Relaxed point defects in Ba4SiAs4 (P-43n)

Each is one defect in a periodic cell, named by the atoms that it adds and removes. Nearby atoms may have rearranged, and its site needn't be the most stable one. Unless it was free, the lattice is the bulk crystal's, which may come from another functional.

Cr in place of one Si atom (As32Ba32CrSi7, atomic moments summing to 2 μB), relaxed in r2SCAN+rVV10:
72
Lattice="13.3249 0 0 0 13.3249 0 0 0 13.3249" pbc="T T T"
Si 13.32 0.001 0.001
Cr 3.334 6.664 0
Si 9.995 6.66 -0.001
Ba 8.601 1.766 1.258
Ba 4.727 11.53 1.261
As 11.935 1.378 1.381
As 8.693 5.174 1.373
As 4.657 8.139 1.378
As 1.377 11.944 1.386
As 2.02 5.28 1.482
As 11.307 8.03 1.479
Ba 12.074 4.72 1.773
Ba 1.233 8.633 1.811
Ba 1.933 1.948 1.941
Ba 7.918 8.431 1.939
Ba 11.376 11.388 1.94
As 5.283 1.461 2.011
Ba 5.439 4.851 1.969
As 8.038 11.839 2.035
Si 6.658 13.322 3.33
As 8.138 1.384 4.631
As 5.183 11.952 4.644
Ba 11.552 1.253 4.724
Ba 8.613 4.728 4.729
Ba 4.721 8.593 4.713
Ba 1.777 12.075 4.731
Ba 1.932 5.405 4.871
Ba 11.386 7.917 4.888
As 11.946 4.634 5.183
As 1.38 8.688 5.195
As 1.48 2.023 5.293
As 5.28 5.276 5.282
As 8.045 8.049 5.282
As 11.846 11.293 5.284
Ba 4.883 1.938 5.402
Ba 8.437 11.392 5.409
Si 0.002 3.33 6.661
Si 6.662 6.662 6.663
Si 0.003 9.991 6.664
Ba 8.439 1.933 7.919
Ba 4.882 11.384 7.916
As 11.848 2.019 8.037
As 8.044 5.275 8.044
As 5.286 8.045 8.041
As 1.478 11.305 8.038
As 1.379 4.64 8.129
As 11.953 8.678 8.138
Ba 11.382 5.398 8.433
Ba 1.939 7.922 8.451
Ba 1.776 1.251 8.602
Ba 4.721 4.726 8.61
Ba 8.614 8.596 8.598
Ba 11.552 12.065 8.6
As 5.186 1.367 8.671
As 8.14 11.94 8.699
Si 6.657 13.323 9.993
As 8.038 1.477 11.296
As 5.276 11.856 11.302
Ba 11.379 1.939 11.384
Ba 7.907 4.89 11.39
Ba 5.439 8.467 11.352
Ba 1.93 11.379 11.384
Ba 1.221 4.696 11.516
Ba 12.072 8.602 11.546
As 11.293 5.293 11.839
As 2.015 8.045 11.845
As 1.381 1.383 11.945
As 4.639 5.175 11.941
As 11.932 11.948 11.943
As 8.69 8.146 11.954
Ba 4.723 1.786 12.057
Ba 8.594 11.552 12.071

Cr in place of one Si atom (As32Ba32CrSi7, charge -2, atomic moments summing to 3.2 μB), relaxed in r2SCAN+rVV10:
72
Lattice="13.3249 0 0 0 13.3249 0 0 0 13.3249" pbc="T T T"
Si -0.001 0.003 0.002
Cr 3.331 6.662 0.002
Ba 8.599 1.79 1.255
Ba 4.731 11.552 1.261
As 11.922 1.372 1.383
As 8.684 5.181 1.372
As 1.371 11.936 1.38
As 11.309 8.032 1.471
As 4.665 8.266 1.474
As 1.998 5.191 1.611
Ba 1.327 8.549 1.71
Ba 12.104 4.73 1.784
Ba 5.344 4.948 1.88
Ba 7.883 8.44 1.934
Ba 11.406 11.358 1.929
As 5.314 1.497 2.031
Ba 1.934 1.946 1.961
As 8.062 11.856 2.04
Si 6.67 0.008 3.337
As 8.156 1.382 4.647
Ba 11.554 1.255 4.715
Ba 8.585 4.736 4.699
Ba 4.721 8.613 4.716
As 5.193 11.974 4.663
Ba 1.779 12.061 4.708
Ba 1.928 5.405 4.894
Ba 11.389 7.917 4.865
As 11.925 4.627 5.199
As 1.353 8.707 5.161
As 1.476 2.002 5.32
As 5.286 5.285 5.271
As 8.059 8.051 5.292
As 11.832 11.31 5.283
Ba 4.884 1.959 5.389
Ba 8.44 11.383 5.406
Si 13.318 3.323 6.673
Si 6.659 6.661 6.663
Si 13.319 9.998 6.654
Ba 8.442 1.94 7.921
Ba 4.885 11.359 7.929
As 11.834 2.004 8.037
As 8.058 5.271 8.035
As 1.472 11.326 8.012
As 5.291 8.035 8.056
As 11.931 8.686 8.122
As 1.352 4.622 8.164
Ba 1.934 7.922 8.434
Ba 11.385 5.402 8.452
Ba 1.78 1.263 8.622
Ba 4.722 4.702 8.609
Ba 8.587 8.587 8.626
Ba 11.55 12.061 8.608
As 5.195 1.338 8.65
As 8.158 11.941 8.681
Si 6.67 13.31 9.984
As 8.062 1.459 11.288
As 5.306 11.819 11.282
Ba 11.404 1.965 11.393
Ba 7.872 4.878 11.396
Ba 5.343 8.367 11.437
Ba 1.929 11.383 11.368
Ba 12.103 8.597 11.536
Ba 1.309 4.779 11.61
As 1.996 8.143 11.724
As 4.654 5.049 11.849
As 11.295 5.292 11.843
As 11.921 11.958 11.939
As 1.376 1.399 11.956
As 8.679 8.138 11.953
Ba 4.731 1.765 12.057
Ba 8.593 11.529 12.073
Si 9.991 6.661 13.323

Cr in place of one Si atom (As32Ba32CrSi7, charge -3, atomic moments summing to 3.7 μB), loosely relaxed in r2SCAN+rVV10:
72
Lattice="13.3249 0 0 0 13.3249 0 0 0 13.3249" pbc="T T T"
Si 0.004 0.001 0.002
Cr 3.331 6.663 0.004
Ba 8.59 1.796 1.252
Ba 4.737 11.541 1.265
As 11.918 1.364 1.388
As 8.676 5.184 1.372
As 1.376 11.93 1.375
As 11.316 8.035 1.47
As 4.73 8.284 1.484
As 1.934 5.173 1.624
Ba 1.35 8.513 1.673
Ba 12.073 4.72 1.796
Ba 5.315 4.99 1.843
Ba 7.912 8.452 1.939
Ba 11.42 11.347 1.925
As 5.317 1.507 2.036
Ba 1.931 1.961 1.961
As 8.073 11.867 2.046
Si 6.672 0.014 3.338
Ba 11.552 1.257 4.714
As 8.159 1.382 4.656
Ba 8.565 4.739 4.684
Ba 4.723 8.613 4.698
As 5.194 11.982 4.671
Ba 1.779 12.052 4.695
Ba 1.923 5.403 4.883
Ba 11.397 7.915 4.857
As 11.913 4.623 5.21
As 1.35 8.708 5.155
As 1.472 1.992 5.326
As 5.282 5.288 5.271
As 8.064 8.054 5.296
As 11.828 11.316 5.282
Ba 4.88 1.97 5.381
Ba 8.439 11.38 5.405
Si 13.316 9.998 6.648
Si 13.317 3.322 6.678
Si 6.655 6.661 6.662
Ba 8.443 1.942 7.923
Ba 4.881 11.349 7.938
As 11.831 1.997 8.038
As 8.065 5.268 8.025
As 1.468 11.332 8.005
As 5.288 8.033 8.056
As 11.917 8.694 8.113
As 1.35 4.617 8.17
Ba 1.928 7.922 8.442
Ba 11.396 5.407 8.461
Ba 1.783 1.271 8.634
As 5.199 1.335 8.645
Ba 4.725 4.702 8.625
Ba 8.568 8.582 8.637
Ba 11.548 12.061 8.61
As 8.159 11.939 8.675
Si 6.672 13.307 9.984
As 8.075 1.45 11.284
As 5.307 11.817 11.279
Ba 11.425 1.979 11.399
Ba 7.902 4.865 11.386
Ba 1.929 11.363 11.369
Ba 5.311 8.326 11.477
Ba 12.075 8.605 11.527
Ba 1.348 4.82 11.655
As 1.936 8.152 11.703
As 4.715 5.036 11.835
As 11.301 5.29 11.847
As 8.677 8.136 11.947
As 11.915 11.966 11.936
As 1.381 1.396 11.959
Ba 4.736 1.775 12.06
Ba 8.583 11.52 12.076
Si 9.992 6.661 13.321

Cr in place of one Si atom (As32Ba32CrSi7, charge -1, atomic moments summing to 2.6 μB), relaxed in r2SCAN+rVV10:
72
Lattice="13.3249 0 0 0 13.3249 0 0 0 13.3249" pbc="T T T"
Si 13.317 0.002 0.001
Si 9.998 6.662 -0.001
Ba 8.597 1.781 1.259
Ba 4.729 11.54 1.256
As 11.926 1.373 1.383
As 8.698 5.178 1.376
As 4.674 8.203 1.398
As 1.368 11.932 1.38
As 2.027 5.201 1.539
As 11.317 8.029 1.475
Ba 12.098 4.719 1.775
Ba 1.271 8.602 1.777
Ba 5.375 4.917 1.913
Ba 7.905 8.438 1.932
Ba 11.383 11.375 1.933
As 5.304 1.483 2.028
Ba 1.934 1.926 1.962
As 8.049 11.848 2.037
Si 6.665 0.001 3.336
As 8.148 1.379 4.644
As 5.185 11.958 4.649
Ba 11.553 1.254 4.719
Ba 8.593 4.731 4.714
Ba 4.725 8.596 4.695
Ba 1.779 12.067 4.723
Ba 1.932 5.392 4.875
Ba 11.382 7.917 4.878
As 11.936 4.631 5.189
As 1.369 8.691 5.184
As 1.477 2.008 5.31
As 5.279 5.276 5.288
As 8.049 8.047 5.285
As 11.838 11.299 5.282
Ba 4.885 1.949 5.401
Ba 8.436 11.384 5.407
Si 13.322 3.327 6.666
Si 6.657 6.661 6.665
Si 13.322 9.994 6.658
Ba 8.437 1.939 7.921
Ba 4.886 11.373 7.916
As 11.841 2.014 8.038
As 8.049 5.277 8.046
As 5.284 8.045 8.042
As 1.475 11.318 8.019
As 1.369 4.635 8.141
As 11.942 8.682 8.131
Ba 11.379 5.402 8.439
Ba 1.937 7.932 8.451
Ba 1.78 1.258 8.606
Ba 4.724 4.724 8.633
Ba 8.599 8.593 8.611
Ba 11.551 12.064 8.603
As 5.188 1.359 8.666
As 8.15 11.944 8.687
Si 6.664 13.319 9.988
As 8.048 1.469 11.295
As 5.296 11.834 11.288
Ba 11.381 1.948 11.389
Ba 7.896 4.881 11.401
Ba 5.381 8.407 11.402
Ba 1.929 11.401 11.365
Ba 1.255 4.725 11.546
Ba 12.092 8.607 11.543
As 11.303 5.296 11.84
As 2.015 8.127 11.786
As 4.663 5.102 11.928
As 11.923 11.956 11.939
As 1.371 1.397 11.951
As 8.69 8.142 11.951
Ba 4.727 1.772 12.066
Ba 8.593 11.54 12.071
Cr 3.316 6.662 13.315

Cr in place of one Si atom (As32Ba32CrSi7, charge +1, atomic moments summing to 1.2 μB), relaxed in r2SCAN+rVV10:
72
Lattice="13.3249 0 0 0 13.3249 0 0 0 13.3249" pbc="T T T"
Si 3.333 6.663 -0.001
Si 9.993 6.664 0
As 11.961 1.347 1.349
Ba 8.598 1.773 1.261
Ba 4.727 11.552 1.262
As 8.693 5.181 1.371
As 4.641 8.145 1.362
As 1.363 11.979 1.354
As 2.023 5.295 1.484
As 11.311 8.03 1.481
Ba 12.067 4.73 1.768
Ba 1.264 8.598 1.771
Ba 5.412 4.896 1.94
Ba 7.917 8.43 1.943
As 5.293 1.48 2.008
Ba 1.989 2.001 1.999
Ba 11.334 11.325 2
As 8.032 11.841 2.023
Si 6.663 0.001 3.328
As 8.141 1.377 4.63
As 5.181 11.956 4.631
Ba 11.553 1.251 4.732
Ba 8.599 4.735 4.725
Ba 4.723 8.594 4.721
Ba 1.769 12.079 4.738
Ba 1.938 5.413 4.889
Ba 11.382 7.918 4.886
As 11.952 4.63 5.181
As 1.368 8.702 5.177
As 1.485 2.03 5.29
As 5.277 5.279 5.282
As 8.041 8.053 5.281
As 11.84 11.304 5.29
Ba 4.889 1.944 5.4
Ba 8.436 11.389 5.407
Si -0.001 3.33 6.661
Si 6.66 6.665 6.663
Si -0.001 9.996 6.662
Ba 8.436 1.942 7.917
Ba 4.89 11.383 7.918
As 11.843 2.014 8.03
As 8.043 5.281 8.046
As 5.281 8.049 8.043
As 1.483 11.304 8.037
As 1.367 4.631 8.145
As 11.96 8.687 8.14
Ba 11.381 5.405 8.434
Ba 1.943 7.916 8.433
Ba 1.772 1.254 8.589
Ba 4.723 4.731 8.6
Ba 8.602 8.596 8.599
Ba 11.552 12.07 8.589
As 5.185 1.367 8.683
As 8.145 11.956 8.697
Si 6.661 0.001 9.993
As 8.032 1.486 11.305
Ba 11.335 2.002 11.322
Ba 1.989 11.327 11.327
As 5.29 11.842 11.306
Ba 7.911 4.898 11.386
Ba 5.411 8.429 11.381
Ba 1.254 4.738 11.552
Ba 12.066 8.596 11.554
As 11.295 5.297 11.837
As 2.023 8.034 11.84
As 1.365 1.349 11.974
As 4.626 5.175 11.956
As 8.692 8.151 11.957
As 11.956 11.98 11.969
Ba 4.727 1.772 12.056
Ba 8.589 11.555 12.067
Cr 13.322 13.323 13.323

Cr in place of one Si atom (As32Ba32CrSi7, charge -4, atomic moments summing to 3.4 μB), loosely relaxed in r2SCAN+rVV10:
72
Lattice="13.3249 0 0 0 13.3249 0 0 0 13.3249" pbc="T T T"
Si 0.004 -0.001 0.001
Cr 3.331 6.663 0.003
Ba 8.594 1.791 1.256
Ba 4.729 11.547 1.268
As 11.918 1.364 1.387
As 8.674 5.184 1.374
As 1.373 11.925 1.371
As 11.314 8.037 1.471
As 4.729 8.286 1.488
As 1.932 5.169 1.623
Ba 1.346 8.514 1.673
Ba 12.071 4.716 1.799
Ba 5.312 4.988 1.844
Ba 7.909 8.453 1.944
Ba 11.411 11.364 1.941
As 5.323 1.51 2.03
Ba 1.929 1.949 1.977
As 8.057 11.863 2.032
Si 6.671 0.015 3.345
As 8.194 1.385 4.648
Ba 11.57 1.268 4.738
Ba 8.57 4.72 4.7
Ba 4.717 8.627 4.712
Ba 1.772 12.05 4.71
As 5.167 11.971 4.668
Ba 1.931 5.396 4.887
Ba 11.389 7.921 4.863
As 11.929 4.639 5.205
As 1.339 8.696 5.151
As 1.508 1.998 5.321
As 5.283 5.289 5.267
As 8.064 8.052 5.293
As 11.804 11.314 5.272
Ba 4.897 1.948 5.38
Ba 8.431 11.402 5.4
Si 13.317 3.319 6.681
Si 6.655 6.662 6.66
Si 13.317 10.003 6.65
Ba 8.429 1.917 7.93
Ba 4.9 11.368 7.945
As 11.797 2.011 8.046
As 8.066 5.269 8.024
As 1.5 11.326 8.005
As 5.287 8.033 8.056
As 11.927 8.683 8.117
As 1.341 4.628 8.174
Ba 1.934 7.924 8.438
Ba 11.391 5.406 8.458
Ba 1.771 1.275 8.614
Ba 4.723 4.689 8.611
Ba 8.57 8.598 8.625
Ba 11.562 12.056 8.584
As 5.166 1.345 8.656
As 8.194 11.934 8.681
Si 6.67 13.312 9.983
As 8.062 1.454 11.3
As 5.317 11.814 11.291
Ba 11.422 1.964 11.382
Ba 7.905 4.862 11.377
Ba 1.932 11.375 11.351
Ba 5.31 8.328 11.475
Ba 12.071 8.608 11.525
Ba 1.349 4.815 11.655
As 1.933 8.153 11.701
As 4.72 5.036 11.83
As 11.303 5.286 11.851
As 8.676 8.134 11.946
As 11.914 11.962 11.936
As 1.381 1.394 11.958
Ba 4.728 1.772 12.061
Ba 8.589 11.524 12.067
Si 9.991 6.659 13.322

Cr in place of one Si atom (As64Ba64CrSi15, charge +2), relaxed in r2SCAN+rVV10:
144
Lattice="13.3249 13.3249 0 13.3249 0 -13.3249 0 13.3249 -13.3249" pbc="T T T"
Ba 18.748 18.229 -24.705
Ba 21.226 21.748 -24.705
Ba 15.34 15.343 -24.633
Ba 24.634 24.632 -24.633
Ba 15.108 12.062 -21.892
Ba 11.541 14.588 -21.892
Ba 21.921 18.054 -21.922
Ba 18.053 21.922 -21.922
Ba 15.265 18.753 -21.747
Ba 24.709 21.222 -21.747
As 11.844 11.3 -21.369
As 14.804 15.35 -21.369
As 18.603 18.604 -21.369
As 21.371 21.373 -21.368
Ba 18.228 15.267 -21.223
Ba 21.745 24.709 -21.224
Si 13.326 9.992 -19.992
Si 13.322 16.659 -19.992
Si 19.987 19.988 -19.986
Ba 21.746 15.269 -18.751
Ba 18.228 24.707 -18.751
Ba 18.227 11.384 -18.729
Ba 8.422 15.267 -18.729
As 14.812 11.31 -18.629
As 11.837 15.341 -18.63
As 21.369 18.605 -18.603
As 18.605 21.37 -18.603
As 11.952 8.697 -18.511
As 14.697 17.954 -18.511
Ba 15.267 7.925 -18.228
Ba 11.381 18.726 -18.229
Ba 24.704 18.749 -18.229
Ba 15.27 21.227 -18.229
Ba 18.052 18.053 -18.052
Ba 21.922 21.922 -18.051
Ba 11.552 12.062 -18.045
Ba 15.097 14.589 -18.045
As 8.14 11.952 -17.95
As 18.508 14.699 -17.949
Si 6.658 13.328 -16.66
Si 19.991 13.323 -16.66
Ba 18.729 8.422 -15.265
Ba 15.262 11.387 -15.264
As 5.279 11.847 -15.348
As 18.628 11.836 -15.345
As 8.022 14.815 -15.345
As 21.371 14.803 -15.348
Ba 11.388 15.263 -15.264
Ba 24.634 15.341 -15.341
Ba 7.92 18.229 -15.265
Ba 21.221 18.23 -15.267
Ba 18.753 21.746 -15.267
Ba 15.34 24.634 -15.341
Ba 14.588 4.758 -15.109
Ba 12.065 8.6 -15.099
Ba 14.585 18.05 -15.098
Ba 12.061 21.893 -15.109
As 11.299 5.278 -14.803
As 15.347 8.023 -14.815
As 11.302 18.628 -14.815
As 15.351 21.372 -14.804
As 8.704 8.142 -14.7
As 11.94 11.942 -14.705
As 14.709 14.709 -14.706
As 17.945 18.508 -14.7
Ba 21.893 11.543 -14.589
Ba 8.601 11.553 -14.586
Ba 4.756 15.107 -14.589
Ba 18.048 15.098 -14.587
Si 9.99 6.658 -13.323
Si 16.659 6.658 -13.328
Si 13.325 13.325 -13.323
Si 9.99 19.993 -13.328
Si 16.659 19.993 -13.323
Ba 4.754 11.541 -12.059
Ba 18.046 11.553 -12.064
Ba 8.603 15.098 -12.064
Ba 21.895 15.11 -12.059
As 12.005 1.322 -12.002
As 8.684 5.17 -11.959
As 17.952 8.14 -11.951
As 4.639 8.156 -11.958
As 1.32 12.004 -12.002
As 8.697 18.512 -11.951
As 14.707 11.944 -11.941
As 11.943 14.707 -11.941
As 15.342 5.283 -11.848
As 11.309 8.019 -11.837
As 15.34 18.631 -11.838
As 11.306 21.368 -11.847
Ba 14.588 8.606 -11.554
Ba 12.061 18.045 -11.553
Ba 12.057 4.753 -11.542
Ba 14.592 21.897 -11.542
Ba 7.922 8.423 -11.383
Ba 11.386 11.385 -11.385
Ba 15.264 15.266 -11.385
Ba 18.727 18.228 -11.383
As 8.019 11.838 -11.306
As 21.368 11.848 -11.303
As 5.28 14.804 -11.302
As 18.63 14.814 -11.305
Si 6.657 13.324 -9.991
Si 19.992 13.328 -9.991
As 8.158 1.368 -8.689
As 18.509 11.948 -8.702
As 5.166 11.957 -8.689
As 8.14 14.703 -8.702
Ba 8.599 4.728 -8.599
Ba 4.726 8.598 -8.599
Ba 15.096 12.066 -8.602
Ba 11.553 14.584 -8.602
Ba 11.386 7.92 -8.423
Ba 15.263 18.73 -8.423
As 11.957 4.633 -8.16
As 1.368 8.693 -8.159
As 14.702 8.705 -8.141
As 11.947 17.945 -8.141
As 5.279 5.278 -8.044
As 8.046 8.048 -8.043
As 11.834 11.303 -8.02
As 14.815 15.348 -8.02
Ba 8.421 11.386 -7.922
Ba 18.228 15.265 -7.921
Si 6.662 6.663 -6.661
Si 13.323 9.991 -6.658
Si 13.326 16.66 -6.657
As 8.044 5.281 -5.278
As 5.28 8.045 -5.278
As 14.801 11.307 -5.28
As 11.847 15.343 -5.28
As 1.363 4.643 -5.168
As 11.962 8.684 -5.168
Ba 11.54 12.056 -4.754
Ba 15.109 14.594 -4.753
Ba 4.725 4.725 -4.725
Ba 8.599 8.6 -4.724
As 5.166 1.364 -4.638
As 8.157 11.962 -4.639
As 4.634 5.164 -1.364
As 8.69 8.163 -1.364
As 1.323 1.32 -1.321
As 12.002 12.004 -1.321
Cr 0 0 0.001

One Si vacancy (As32Ba32Si7), relaxed in r2SCAN+rVV10:
71
Lattice="13.3249 0 0 0 13.3249 0 13.3249 13.3249 13.3249" pbc="T T T"
Si 10.006 6.634 0.018
Si 13.314 13.232 0.055
As 4.535 8.473 0.986
Ba 8.549 1.85 1.237
Ba 4.689 11.752 1.206
As 8.507 5.239 1.252
As 14.634 11.714 1.374
As 11.9 14.593 1.426
As 11.301 7.972 1.526
Ba 4.97 5.236 1.575
As 15.093 4.973 1.812
Ba 14.653 8.231 1.834
Ba 7.885 8.48 1.812
Ba 11.946 4.61 1.9
Ba 11.377 11.307 1.97
As 7.992 11.89 1.99
As 5.311 14.963 1.969
Ba 15.21 15.146 2.076
Si 6.64 13.415 3.282
Ba 8.474 4.776 4.604
Ba 4.696 8.673 4.604
As 5.112 12.066 4.578
As 8.136 14.734 4.619
Ba 15.031 11.99 4.758
Ba 11.531 14.547 4.79
Ba 11.395 7.869 4.934
Ba 15.159 5.283 4.986
As 5.239 5.411 5.119
As 8.049 8.119 5.144
As 14.703 8.622 5.237
Ba 8.368 11.45 5.344
Ba 18.192 15.363 5.303
As 11.837 17.88 5.3
As 11.802 11.226 5.37
As 14.764 15.244 5.437
Si 6.647 6.767 6.531
Si 13.337 9.931 6.729
Si 13.272 16.592 6.773
As 18.615 8.203 7.861
Ba 18.211 11.517 7.857
Ba 8.45 15.335 7.877
As 8.019 18.709 7.952
As 14.832 11.228 8.105
As 11.819 15.274 8.127
As 12.032 8.612 8.235
As 14.652 17.909 8.284
Ba 8.667 8.648 8.436
Ba 18.053 18.12 8.411
Ba 15.356 21.19 8.43
Ba 11.4 18.691 8.508
Ba 11.566 12.037 8.62
As 18.532 14.816 8.624
As 21.451 11.986 8.683
Ba 15.107 14.577 8.677
Si 19.987 13.437 9.946
Ba 19.099 22.023 11.124
As 18.581 12.02 11.259
As 21.365 14.918 11.262
Ba 21.237 18.329 11.297
Ba 11.444 15.258 11.44
Ba 15.319 24.722 11.447
As 17.805 18.906 11.568
Ba 12 21.945 11.618
Ba 14.669 18.016 11.933
As 24.674 18.617 11.891
As 22.165 21.54 11.886
As 11.957 25.233 11.928
As 14.759 14.618 12.038
Ba 18.055 15.234 12.011
Ba 21.933 25.025 12.046
As 16.506 20.877 12.409
